Relaxed structures from a DFT study of Mg on Hf's site next to N on O's site in HfO2 (P21/c)

They can include metastable forms and reference structures, such as a clean host or a free molecule. Learned potentials proposed many of the starting structures, and made any amorphous part.

A periodic cell (Hf47MgNO95, charge +2, net moment 1 μB), relaxed in r2SCAN:
144
Lattice="-4.2421 10.3633 -5.2226 4.2421 10.3633 5.2226 11.0983 -5.1817 -5.2226" pbc="T T T"
Hf 7.695 7.553 -8.947
O 6.156 6.478 -7.971
O 6.549 3.857 -7.785
O 6.693 9.097 -7.71
O 3.366 6.94 -7.01
O 8.465 1.841 -6.925
Hf 5.045 2.747 -6.759
O 8.609 6.803 -6.8
Hf -0.008 8.004 -6.743
Hf 5.097 8.003 -6.733
Mg 6.521 5.231 -6.435
Hf 7.311 0.211 -6.298
Hf 2.208 5.404 -6.329
Hf 2.202 10.595 -6.332
Hf 7.319 10.58 -6.308
O 9.064 -0.825 -6.058
O 3.976 4.381 -6.087
N 8.42 5.813 -5.955
O -1.22 9.462 -5.966
O 3.924 9.528 -6.05
O 9.053 9.492 -6.018
O 5.729 11.72 -5.354
O 10.854 -3.854 -5.342
O 5.728 1.304 -5.343
O 10.904 1.294 -5.34
O 0.631 6.526 -5.337
O 10.892 6.55 -5.313
O 0.625 11.695 -5.335
O 10.851 11.723 -5.314
O 11.081 3.857 -5.223
O 5.697 6.579 -5.239
O 6.148 3.804 -5.087
O 1.128 9.045 -5.121
O 6.231 9.078 -5.115
O 8.3 6.273 -4.664
O 8.051 0.873 -4.404
O 2.914 6.022 -4.404
O 2.935 11.245 -4.425
O 8.046 11.237 -4.425
O -2.175 11.264 -4.389
Hf 9.759 -0.216 -4.133
Hf 4.639 4.965 -4.1
Hf -0.452 10.171 -4.124
Hf 4.643 10.171 -4.147
Hf 9.759 10.155 -4.122
Hf 9.759 15.309 -4.143
Hf 9.896 5 -4.009
Hf 12 2.334 -3.7
Hf 6.856 2.39 -3.728
Hf 1.8 7.575 -3.736
Hf 6.79 7.628 -3.686
Hf 12.027 7.581 -3.679
Hf 1.78 12.746 -3.709
Hf 6.848 12.742 -3.719
Hf 11.956 12.795 -3.66
O 8.58 3.571 -3.52
O 8.539 13.807 -3.451
O 8.603 -1.717 -3.428
O 3.466 3.458 -3.411
O 3.505 8.631 -3.432
O 8.561 8.672 -3.403
O 3.48 13.84 -3.416
O -1.691 8.767 -3.259
O -1.65 13.779 -3.319
O 5.305 1.265 -2.734
O 10.408 1.265 -2.739
O 5.284 6.442 -2.681
O 10.452 6.44 -2.692
O 0.189 6.45 -2.733
O 0.193 11.642 -2.708
O 5.274 11.608 -2.722
O 10.44 11.593 -2.707
O 5.306 16.809 -2.725
O 5.793 -1.244 -2.507
O 0.692 3.942 -2.504
O 5.787 3.926 -2.485
O 10.937 3.931 -2.516
O 0.713 9.106 -2.523
O 5.797 9.082 -2.504
O 10.899 9.087 -2.492
O 0.722 14.326 -2.482
O 5.794 14.291 -2.509
O 7.683 6.78 -1.965
O 2.511 1.698 -1.81
O 12.724 1.72 -1.827
O 7.621 1.758 -1.828
O 2.483 6.899 -1.797
O 12.739 6.931 -1.782
O 2.496 12.103 -1.79
O 7.581 12.062 -1.815
O 2.519 17.275 -1.812
Hf -0.788 7.833 -1.626
Hf -0.874 2.807 -1.526
Hf 4.228 2.787 -1.524
Hf 9.33 2.812 -1.534
Hf 4.202 7.97 -1.501
Hf 9.319 7.996 -1.529
Hf 4.231 13.183 -1.525
Hf -0.748 13.261 -1.474
Hf 1.326 0.212 -1.078
Hf 1.371 5.355 -1.076
Hf 6.435 5.393 -1.089
Hf 11.572 5.416 -1.05
Hf 1.34 10.599 -1.107
Hf 6.414 10.571 -1.078
Hf 1.351 15.825 -1.052
O 3.046 4.269 -0.761
O 8.154 4.302 -0.814
O 13.277 4.317 -0.82
O 8.113 9.438 -0.785
O 3.017 9.485 -0.809
O 3.047 14.693 -0.798
O 4.85 6.5 -0.091
O 9.977 6.532 -0.112
O 4.845 11.69 -0.11
O 0.252 3.811 0.12
O 5.363 3.845 0.128
O 10.463 3.86 0.089
O 5.336 9.02 0.108
O 10.476 9.042 0.106
O 5.372 14.203 0.095
O 0.285 14.25 0.135
O 0.254 19.401 0.107
O 2.073 6.011 0.834
O 12.284 6.048 0.822
O 7.206 6.101 0.762
O 2.027 11.182 0.834
O 7.179 11.24 0.787
O 2.097 16.475 0.85
Hf 3.79 4.941 1.121
Hf 8.903 4.98 1.077
Hf 3.779 10.147 1.096
Hf 8.894 10.144 1.086
Hf 3.802 15.325 1.059
Hf 6.001 7.56 1.527
Hf 11.115 7.571 1.527
Hf 6 12.728 1.522
O 2.587 8.626 1.776
O 7.7 8.674 1.834
O 2.64 13.814 1.786
O 4.432 6.443 2.516
O 4.426 11.625 2.5
O 4.904 9.113 2.721
Hf 3.354 7.987 3.696

A periodic cell (Hf47MgNO95, charge +1), relaxed in r2SCAN:
144
Lattice="-4.2421 10.3633 -5.2226 4.2421 10.3633 5.2226 11.0983 -5.1817 -5.2226" pbc="T T T"
Hf 7.713 7.526 -8.904
O 6.151 6.474 -7.965
O 6.546 3.863 -7.785
O 6.687 9.093 -7.7
O 3.357 6.933 -7.015
O 8.462 1.849 -6.919
Hf 5.049 2.766 -6.757
O 8.724 6.707 -6.82
Hf -0.012 8.003 -6.744
Hf 5.096 7.99 -6.731
Mg 6.636 5.255 -6.419
Hf 7.314 0.215 -6.299
Hf 2.198 5.404 -6.326
Hf 2.207 10.598 -6.333
Hf 7.318 10.583 -6.31
O 9.069 -0.826 -6.057
O 3.933 4.353 -6.071
O -1.217 9.462 -5.972
O 3.923 9.522 -6.05
O 9.043 9.488 -6.013
N 8.506 5.639 -5.906
O 5.73 11.72 -5.36
O 10.858 -3.86 -5.332
O 5.731 1.303 -5.347
O 10.895 1.298 -5.337
O 0.622 6.527 -5.334
O 5.663 6.571 -5.254
O 10.944 6.573 -5.302
O 0.628 11.695 -5.34
O 10.848 11.725 -5.318
O 6.132 3.801 -5.095
O 1.129 9.043 -5.122
O 6.23 9.069 -5.111
O 8.219 6.238 -4.567
O 8.049 0.859 -4.4
O 2.907 6.024 -4.405
O 2.939 11.244 -4.427
O 8.047 11.242 -4.428
O -2.164 11.26 -4.402
Hf 9.766 -0.227 -4.128
Hf 4.64 4.965 -4.115
Hf 9.828 5.061 -4.097
Hf -0.444 10.17 -4.121
Hf 4.648 10.167 -4.147
Hf 9.76 10.154 -4.12
Hf 9.754 15.314 -4.139
Hf 6.867 2.394 -3.733
Hf 11.979 2.364 -3.704
Hf 1.796 7.574 -3.73
Hf 6.804 7.599 -3.71
Hf 12.029 7.58 -3.678
Hf 1.78 12.748 -3.706
Hf 6.847 12.741 -3.722
Hf 11.954 12.797 -3.659
O 8.588 3.544 -3.529
O 8.601 -1.725 -3.43
O 3.462 3.464 -3.403
O 3.501 8.631 -3.433
O 8.561 8.679 -3.401
O 3.484 13.841 -3.416
O 8.533 13.815 -3.448
O -1.685 8.76 -3.269
O -1.653 13.779 -3.319
O 5.306 1.267 -2.736
O 10.41 1.26 -2.742
O 5.285 6.439 -2.69
O 0.182 6.457 -2.723
O 10.445 6.45 -2.707
O 0.227 11.632 -2.718
O 5.277 11.614 -2.727
O 10.441 11.597 -2.709
O 5.299 16.809 -2.73
O 5.792 -1.244 -2.507
O 0.693 3.943 -2.492
O 5.789 3.928 -2.49
O 10.931 3.934 -2.532
O 0.717 9.104 -2.526
O 5.791 9.09 -2.502
O 10.905 9.095 -2.489
O 0.719 14.317 -2.485
O 5.792 14.293 -2.51
O 7.659 6.817 -1.923
O 2.515 1.698 -1.811
O 12.719 1.728 -1.825
O 7.622 1.759 -1.829
O 2.487 6.896 -1.797
O 12.742 6.927 -1.78
O 2.513 12.099 -1.791
O 7.587 12.059 -1.821
O 2.513 17.272 -1.807
Hf 9.336 2.825 -1.557
Hf -0.791 7.856 -1.612
Hf -0.869 2.804 -1.513
Hf 4.231 2.791 -1.525
Hf 4.213 7.971 -1.507
Hf 9.32 7.996 -1.534
Hf -0.783 13.229 -1.466
Hf 4.232 13.183 -1.523
Hf 1.328 0.212 -1.075
Hf 1.368 5.36 -1.063
Hf 6.432 5.396 -1.09
Hf 11.561 5.406 -1.077
Hf 1.348 10.597 -1.102
Hf 6.42 10.571 -1.085
Hf 1.338 15.81 -1.055
O 3.044 4.27 -0.756
O 8.154 4.308 -0.822
O 13.276 4.319 -0.822
O 3.028 9.483 -0.81
O 8.123 9.451 -0.786
O 3.044 14.692 -0.793
O 4.849 6.5 -0.092
O 9.975 6.527 -0.12
O 4.855 11.69 -0.112
O 0.015 9.039 -0.008
O 0.255 3.8 0.139
O 5.361 3.845 0.126
O 10.463 3.859 0.083
O 5.346 9.016 0.109
O 10.477 9.038 0.105
O 5.363 14.205 0.103
O 0.278 14.257 0.142
O 0.253 19.401 0.108
O 2.068 6.019 0.84
O 12.277 6.044 0.815
O 7.199 6.088 0.773
O 2.059 11.193 0.834
O 7.182 11.243 0.79
O 2.088 16.469 0.854
Hf 3.784 4.938 1.127
Hf 8.903 4.978 1.072
Hf 3.788 10.144 1.096
Hf 8.899 10.147 1.085
Hf 3.795 15.329 1.069
Hf 6.001 7.555 1.529
Hf 11.115 7.564 1.521
Hf 6.003 12.729 1.524
O 2.593 8.626 1.774
O 7.702 8.67 1.829
O 2.644 13.816 1.796
O 4.43 6.44 2.516
O 4.432 11.624 2.505
O 4.907 9.11 2.724
Hf 3.348 7.988 3.696

A periodic cell (Hf47MgNO95, net moment 1 μB), relaxed in r2SCAN:
144
Lattice="-4.2421 10.3633 -5.2226 4.2421 10.3633 5.2226 11.0983 -5.1817 -5.2226" pbc="T T T"
Hf 7.655 7.602 -9.017
O 6.286 6.468 -7.961
O 6.609 3.865 -7.773
O 6.7 9.101 -7.725
O 8.481 1.706 -7.037
O 3.413 6.883 -7.034
Hf 5.09 2.813 -6.746
Hf 5.153 7.937 -6.728
Hf -0.015 8.005 -6.743
Mg 7.212 5.161 -6.373
Hf 7.294 0.211 -6.32
Hf 2.201 5.406 -6.312
Hf 2.213 10.577 -6.32
Hf 7.314 10.594 -6.316
O 8.438 6.908 -6.153
O 9.021 -0.866 -6.032
O 3.893 4.3 -6.023
O 9.027 4.281 -5.996
O -1.201 9.506 -6.011
O 3.925 9.473 -6.037
O 9.067 9.548 -6.037
O 10.844 -3.836 -5.368
O 5.728 1.31 -5.344
O 10.857 1.34 -5.34
O 0.621 6.52 -5.343
O 5.744 6.511 -5.264
O 10.965 6.52 -5.338
O 0.625 11.694 -5.331
O 5.732 11.713 -5.344
O 10.857 11.717 -5.326
O 6.19 3.815 -5.1
O 1.116 9.033 -5.109
O 6.232 9.062 -5.124
N 8.38 6.517 -4.827
O 8.054 0.899 -4.424
O 2.929 6.055 -4.415
O 2.938 11.241 -4.424
O 8.047 11.251 -4.426
O -2.213 11.237 -4.338
Hf 9.826 4.928 -4.205
Hf 4.668 4.973 -4.151
Hf 9.743 -0.196 -4.133
Hf -0.467 10.158 -4.12
Hf 4.644 10.154 -4.146
Hf 9.755 10.16 -4.125
Hf 9.786 15.321 -4.111
Hf 6.854 2.39 -3.71
Hf 11.999 2.367 -3.693
Hf 12.009 7.536 -3.696
Hf 1.756 7.561 -3.702
Hf 6.8 7.594 -3.727
Hf 1.759 12.737 -3.698
Hf 6.863 12.741 -3.703
Hf 11.97 12.752 -3.688
O 8.621 -1.728 -3.415
O 3.469 3.472 -3.395
O 8.533 3.582 -3.393
O -1.634 8.637 -3.422
O 3.481 8.642 -3.412
O 8.553 8.697 -3.399
O 8.549 13.849 -3.417
O 3.459 13.85 -3.406
O -1.693 13.719 -3.288
O 5.302 1.259 -2.727
O 10.407 1.26 -2.73
O 0.2 6.437 -2.733
O 5.286 6.443 -2.695
O 10.431 6.421 -2.75
O 0.169 11.634 -2.707
O 5.29 11.623 -2.73
O 10.405 11.597 -2.72
O 5.317 16.815 -2.727
O 5.802 -1.256 -2.5
O 0.682 3.93 -2.497
O 5.782 3.928 -2.483
O 10.921 3.903 -2.502
O 0.679 9.117 -2.501
O 5.792 9.108 -2.503
O 10.9 9.082 -2.499
O 0.67 14.287 -2.478
O 5.783 14.294 -2.499
O 7.686 6.759 -1.983
O 2.502 1.715 -1.79
O 7.628 1.718 -1.823
O 12.727 1.738 -1.8
O 2.502 6.902 -1.785
O 12.734 6.897 -1.809
O 2.511 12.086 -1.813
O 7.617 12.062 -1.819
O 2.513 17.263 -1.809
Hf 9.333 7.967 -1.556
Hf -0.904 2.817 -1.55
Hf 4.216 2.803 -1.517
Hf 9.327 2.829 -1.528
Hf -0.924 8.01 -1.523
Hf 4.224 7.976 -1.513
Hf 4.228 13.178 -1.521
Hf -0.826 13.194 -1.435
Hf 1.322 0.211 -1.081
Hf 1.319 5.41 -1.096
Hf 6.432 5.393 -1.09
Hf 11.557 5.39 -1.091
Hf 1.365 10.571 -1.1
Hf 6.445 10.579 -1.091
Hf 1.337 15.783 -1.074
O 8.126 4.278 -0.766
O 13.28 4.314 -0.803
O 8.129 9.425 -0.789
O 3.073 9.497 -0.811
O 3.041 14.675 -0.806
O 3.005 4.265 -0.746
O 4.846 6.486 -0.091
O 9.986 6.51 -0.128
O 4.879 11.691 -0.119
O 5.338 3.846 0.135
O 0.219 3.851 0.091
O 10.463 3.86 0.107
O 0.287 9.031 0.115
O 5.37 9.007 0.111
O 10.476 9.021 0.111
O 0.249 14.213 0.126
O 5.356 14.208 0.113
O 0.251 19.408 0.104
O 2.043 6 0.843
O 7.213 6.11 0.757
O 12.31 6.059 0.802
O 2.108 11.221 0.818
O 7.192 11.236 0.799
O 2.068 16.415 0.808
Hf 3.753 4.924 1.127
Hf 8.902 4.971 1.087
Hf 3.809 10.142 1.091
Hf 8.905 10.133 1.084
Hf 3.793 15.339 1.084
Hf 5.999 7.55 1.527
Hf 11.138 7.555 1.52
Hf 6.013 12.738 1.523
O 2.632 8.619 1.79
O 7.71 8.659 1.83
O 2.614 13.826 1.796
O 4.432 6.426 2.505
O 4.443 11.62 2.493
O 4.932 9.109 2.73
Hf 3.353 7.994 3.703
